Relaxed structures: Fm-3m SrO(100) on Fd-3m Si(100)

9 cells of SrO(100) on 8 of Si(100), with [01-1] along [001]; the film is strained by −0.5% and −0.5% in the plane and +0.5% along its normal. The learned potential PET-MAD placed the film on the substrate, for up to three pairs of terminations. DFT then relaxed up to 6 Å on each side of the interface, with the rest of the substrate held and the rest of the film rigid, and the same atoms of each slab alone.

The interface (16 H, 63 O, 136 Si and 63 Sr atoms), relaxed in r2SCAN+rVV10:
278
Lattice="7.6806 7.6806 0 -7.6806 7.6806 0 0 0 56" pbc="T T F"
H -1.917 5.5 7.355
H 1.923 5.5 7.355
H -5.758 9.34 7.355
H -1.918 9.34 7.355
H 1.923 9.34 7.355
H 5.763 9.34 7.355
H -1.917 13.18 7.355
H 1.923 13.18 7.355
H -1.926 3.691 8.505
H 1.915 3.691 8.505
H -5.766 7.531 8.505
H -1.926 7.531 8.505
H 1.915 7.531 8.505
H 5.755 7.531 8.505
H -1.926 11.371 8.505
H 1.915 11.371 8.505
Si -1.92 2.223 8.729
Si 1.92 2.223 8.729
Si -5.761 6.063 8.729
Si -1.92 6.063 8.729
Si 1.92 6.063 8.729
Si 5.76 6.063 8.729
Si -1.92 9.904 8.729
Si 1.92 9.904 8.729
Si -0.001 1.895 10.02
Si -3.842 5.736 10.02
Si -0.001 5.736 10.02
Si 3.839 5.736 10.02
Si -3.842 9.576 10.02
Si -0.001 9.576 10.02
Si 3.839 9.576 10.02
Si -0.001 13.416 10.02
Si 0 3.818 11.376
Si -3.84 7.658 11.376
Si 0 7.658 11.376
Si 3.84 7.658 11.376
Si -3.84 11.499 11.376
Si 0 11.499 11.376
Si 3.84 11.498 11.376
Si 0 15.339 11.376
Si -1.92 3.842 12.732
Si 1.92 3.842 12.732
Si -5.761 7.683 12.732
Si -1.921 7.683 12.732
Si 1.92 7.683 12.732
Si 5.76 7.683 12.732
Si -1.92 11.523 12.732
Si 1.92 11.523 12.732
Si -1.92 1.92 14.087
Si 1.92 1.92 14.087
Si -5.76 5.76 14.087
Si -1.92 5.76 14.087
Si 1.92 5.76 14.087
Si 5.76 5.76 14.087
Si -1.92 9.601 14.087
Si 1.92 9.601 14.087
Si 0 1.92 15.445
Si -3.84 5.76 15.445
Si 0 5.76 15.445
Si 3.84 5.76 15.445
Si -3.84 9.601 15.445
Si 0 9.601 15.445
Si 3.84 9.601 15.445
Si 0 13.441 15.445
Si 0 0 16.803
Si -3.84 3.84 16.803
Si 0 3.84 16.803
Si 3.84 3.84 16.803
Si -3.84 7.681 16.803
Si 0 7.681 16.803
Si 3.84 7.681 16.803
Si 0 11.521 16.803
Si -1.92 3.84 18.16
Si 1.92 3.84 18.16
Si -5.76 7.681 18.16
Si -1.92 7.681 18.16
Si 1.92 7.681 18.16
Si 5.76 7.681 18.16
Si -1.92 11.521 18.16
Si 1.92 11.521 18.16
Si -1.92 1.92 19.518
Si 1.92 1.92 19.518
Si -5.76 5.76 19.518
Si -1.92 5.76 19.518
Si 1.92 5.76 19.518
Si 5.76 5.76 19.518
Si -1.92 9.601 19.518
Si 1.92 9.601 19.518
Si 0 1.92 20.876
Si -3.84 5.76 20.876
Si 0 5.76 20.876
Si 3.84 5.76 20.876
Si -3.84 9.601 20.876
Si 0 9.601 20.876
Si 3.84 9.601 20.876
Si 0 13.441 20.876
Si 0 0 22.234
Si -3.84 3.84 22.234
Si 0 3.84 22.234
Si 3.84 3.84 22.234
Si -3.84 7.681 22.234
Si 0 7.681 22.234
Si 3.84 7.681 22.234
Si 0 11.521 22.234
Si -1.92 3.84 23.591
Si 1.92 3.84 23.591
Si -5.76 7.681 23.591
Si -1.92 7.681 23.591
Si 1.92 7.681 23.591
Si 5.76 7.681 23.591
Si -1.92 11.521 23.591
Si 1.92 11.521 23.591
Si -1.92 1.92 24.949
Si 1.92 1.92 24.949
Si -5.76 5.76 24.949
Si -1.92 5.76 24.949
Si 1.92 5.76 24.949
Si 5.76 5.76 24.949
Si -1.92 9.601 24.949
Si 1.92 9.601 24.949
Si 0.003 5.76 26.209
Si -3.841 9.6 26.267
Si 3.84 9.6 26.268
Si 0.009 13.442 26.27
Si -0.006 1.874 26.373
Si -3.846 5.76 26.365
Si 3.851 5.76 26.364
Si -0.006 9.647 26.374
Si -0.015 3.912 27.595
Si -0.017 7.608 27.596
Si -3.867 7.748 27.684
Si 3.875 7.75 27.678
Si -3.806 11.45 27.677
Si 3.815 11.453 27.684
Si -0.025 11.64 27.754
Si -0.023 15.242 27.755
Si 1.919 3.927 28.947
Si 1.918 7.593 28.946
Si -1.912 3.855 28.977
Si -1.914 7.662 28.977
Si -5.732 7.576 29.146
Si 1.948 11.626 29.143
Si 5.725 7.604 29.165
Si -1.956 11.595 29.165
Si 1.005 1.94 29.764
Si 1.003 9.58 29.763
Si -1.251 1.949 30.183
Si -2.486 5.758 30.18
Si -1.255 9.568 30.182
Si 2.408 5.76 30.282
Si -4.883 5.759 30.533
Si 4.841 5.759 30.503
O -5.259 5.757 32.166
O 5.194 5.756 32.155
Sr -0.052 13.435 32.896
Sr -0.07 8.268 33.048
Sr -5.198 8.439 33.007
Sr 5.097 8.449 32.99
Sr -2.584 10.74 32.989
Sr 2.485 10.749 33.001
Sr -0.07 3.24 33.051
Sr -2.504 5.754 33.222
Sr 2.372 5.754 33.244
O -0.032 0.535 33.281
O -2.682 3.214 33.321
O 2.529 3.183 33.276
O -2.68 8.296 33.32
O 2.53 8.325 33.275
O -0.031 10.974 33.28
O -0.067 5.754 33.403
O -0.058 13.435 35.645
Sr -0.057 0.635 35.679
Sr -2.619 3.174 35.727
O -0.057 3.195 35.725
Sr 2.502 3.171 35.715
O -5.179 8.255 35.673
Sr -2.618 8.335 35.727
O -0.057 8.312 35.725
Sr 2.501 8.338 35.714
O 5.061 8.252 35.667
O -2.619 10.937 35.667
Sr -0.057 10.873 35.678
O 2.501 10.934 35.674
Sr -5.196 5.754 35.83
O -2.683 5.754 35.758
Sr -0.065 5.754 35.798
O 2.566 5.754 35.76
Sr 5.083 5.754 35.83
O -0.058 0.634 38.31
O -2.618 3.194 38.31
Sr -0.058 3.194 38.31
O 2.502 3.194 38.31
O -5.178 5.754 38.31
Sr -2.618 5.754 38.31
O -0.058 5.754 38.31
Sr 2.502 5.754 38.31
O 5.063 5.754 38.31
Sr -5.178 8.314 38.31
O -2.618 8.314 38.31
Sr -0.058 8.314 38.31
O 2.502 8.314 38.31
Sr 5.063 8.314 38.31
Sr -2.618 10.874 38.31
O -0.058 10.874 38.31
Sr 2.502 10.874 38.31
Sr -0.058 13.435 38.31
Sr -0.058 0.634 40.898
Sr -2.618 3.194 40.898
O -0.058 3.194 40.898
Sr 2.502 3.194 40.898
Sr -5.178 5.754 40.898
O -2.618 5.754 40.898
Sr -0.058 5.754 40.898
O 2.502 5.754 40.898
Sr 5.063 5.754 40.898
O -5.178 8.314 40.898
Sr -2.618 8.314 40.898
O -0.058 8.314 40.898
Sr 2.502 8.314 40.898
O 5.063 8.314 40.898
O -2.618 10.874 40.898
Sr -0.058 10.874 40.898
O 2.502 10.874 40.898
O -0.058 13.435 40.898
O -0.058 0.634 43.486
O -2.618 3.194 43.486
Sr -0.058 3.194 43.486
O 2.502 3.194 43.486
O -5.178 5.754 43.486
Sr -2.618 5.754 43.486
O -0.058 5.754 43.486
Sr 2.502 5.754 43.486
O 5.063 5.754 43.486
Sr -5.178 8.314 43.486
O -2.618 8.314 43.486
Sr -0.058 8.314 43.486
O 2.502 8.314 43.486
Sr 5.063 8.314 43.486
Sr -2.618 10.874 43.486
O -0.058 10.874 43.486
Sr 2.502 10.874 43.486
Sr -0.058 13.435 43.486
Sr -0.057 0.634 46.074
Sr -2.618 3.194 46.074
O -0.06 3.192 46.072
Sr 2.503 3.194 46.074
Sr -5.178 5.754 46.074
O -2.62 5.753 46.072
Sr -0.057 5.754 46.074
O 2.5 5.753 46.072
Sr 5.063 5.754 46.074
O -5.18 8.313 46.072
Sr -2.618 8.315 46.074
O -0.06 8.313 46.072
Sr 2.503 8.315 46.074
O 5.061 8.313 46.072
O -2.62 10.873 46.072
Sr -0.057 10.875 46.074
O 2.501 10.873 46.072
O -0.06 13.433 46.072
O -0.059 0.626 48.56
O -2.619 3.187 48.56
Sr -0.059 3.191 48.633
O 2.501 3.187 48.56
O -5.18 5.747 48.56
O -0.059 5.747 48.56
O 5.061 5.747 48.56
Sr -2.619 5.752 48.633
Sr 2.501 5.752 48.633
Sr -5.179 8.312 48.633
O -2.619 8.307 48.56
Sr -0.059 8.312 48.633
O 2.501 8.307 48.56
Sr 5.061 8.312 48.633
Sr -2.619 10.872 48.633
O -0.059 10.867 48.56
Sr 2.501 10.872 48.633
Sr -0.059 13.432 48.633

The strained slab of Fm-3m SrO(100) alone (63 O and 63 Sr atoms), relaxed in r2SCAN+rVV10:
126
Lattice="7.6806 7.6806 0 -7.6806 7.6806 0 0 0 28.8" pbc="T T F"
O -0.07 0.628 6.742
O -2.63 3.188 6.742
Sr -0.07 3.189 6.682
O 2.491 3.188 6.742
O -5.19 5.748 6.742
Sr -2.63 5.75 6.682
O -0.07 5.748 6.742
Sr 2.491 5.75 6.682
O 5.051 5.748 6.742
Sr -5.19 8.31 6.682
O -2.63 8.308 6.742
Sr -0.07 8.31 6.682
O 2.491 8.308 6.742
Sr 5.051 8.31 6.682
Sr -2.63 10.87 6.682
O -0.07 10.869 6.742
Sr 2.491 10.87 6.682
Sr -0.07 13.43 6.682
Sr -0.069 0.63 9.236
Sr -2.63 3.19 9.236
O -0.069 3.19 9.21
Sr 2.491 3.19 9.236
Sr -5.19 5.751 9.236
O -2.63 5.75 9.21
Sr -0.069 5.751 9.236
O 2.491 5.75 9.21
Sr 5.051 5.75 9.236
O -5.19 8.31 9.21
Sr -2.63 8.311 9.236
O -0.07 8.31 9.21
Sr 2.491 8.311 9.236
O 5.051 8.31 9.21
O -2.63 10.87 9.21
Sr -0.069 10.871 9.236
O 2.491 10.87 9.21
O -0.07 13.431 9.21
O -0.069 0.631 11.812
O -2.629 3.191 11.812
Sr -0.069 3.191 11.812
O 2.491 3.191 11.812
O -5.189 5.751 11.812
Sr -2.629 5.751 11.812
O -0.069 5.751 11.812
Sr 2.491 5.751 11.812
O 5.052 5.751 11.812
Sr -5.189 8.312 11.812
O -2.629 8.312 11.812
Sr -0.069 8.312 11.812
O 2.491 8.312 11.812
Sr 5.052 8.312 11.812
Sr -2.629 10.872 11.812
O -0.069 10.872 11.812
Sr 2.491 10.872 11.812
Sr -0.069 13.432 11.812
Sr -0.069 0.631 14.4
Sr -2.629 3.191 14.4
O -0.069 3.191 14.4
Sr 2.491 3.191 14.4
Sr -5.189 5.751 14.4
O -2.629 5.751 14.4
Sr -0.069 5.751 14.4
O 2.491 5.751 14.4
Sr 5.052 5.751 14.4
O -5.189 8.312 14.4
Sr -2.629 8.312 14.4
O -0.069 8.312 14.4
Sr 2.491 8.312 14.4
O 5.052 8.312 14.4
O -2.629 10.872 14.4
Sr -0.069 10.872 14.4
O 2.491 10.872 14.4
O -0.069 13.432 14.4
O -0.069 0.631 16.988
O -2.629 3.191 16.988
Sr -0.069 3.191 16.988
O 2.491 3.191 16.988
O -5.189 5.751 16.988
Sr -2.629 5.751 16.988
O -0.069 5.751 16.988
Sr 2.491 5.751 16.988
O 5.052 5.751 16.988
Sr -5.189 8.312 16.988
O -2.629 8.312 16.988
Sr -0.069 8.312 16.988
O 2.491 8.312 16.988
Sr 5.052 8.312 16.988
Sr -2.629 10.872 16.988
O -0.069 10.872 16.988
Sr 2.491 10.872 16.988
Sr -0.069 13.432 16.988
Sr -0.068 0.631 19.576
Sr -2.628 3.192 19.576
O -0.071 3.19 19.573
Sr 2.492 3.191 19.576
O -2.631 5.75 19.573
O 2.49 5.75 19.573
Sr -5.189 5.752 19.576
Sr -0.068 5.752 19.576
Sr 5.052 5.752 19.576
O -5.191 8.31 19.573
Sr -2.629 8.312 19.576
O -0.071 8.31 19.573
Sr 2.492 8.312 19.576
O 5.05 8.31 19.573
O -2.631 10.87 19.573
Sr -0.068 10.872 19.576
O 2.49 10.87 19.573
O -0.071 13.431 19.573
O -0.07 0.624 22.062
O -2.63 3.184 22.062
Sr -0.07 3.189 22.135
O 2.49 3.184 22.062
O -5.191 5.744 22.062
Sr -2.63 5.749 22.135
O -0.07 5.744 22.062
Sr 2.49 5.749 22.135
O 5.05 5.744 22.062
Sr -5.19 8.309 22.135
O -2.63 8.304 22.062
Sr -0.07 8.309 22.135
O 2.49 8.304 22.062
Sr 5.05 8.309 22.135
Sr -2.63 10.869 22.135
O -0.07 10.864 22.062
Sr 2.49 10.869 22.135
Sr -0.07 13.43 22.135
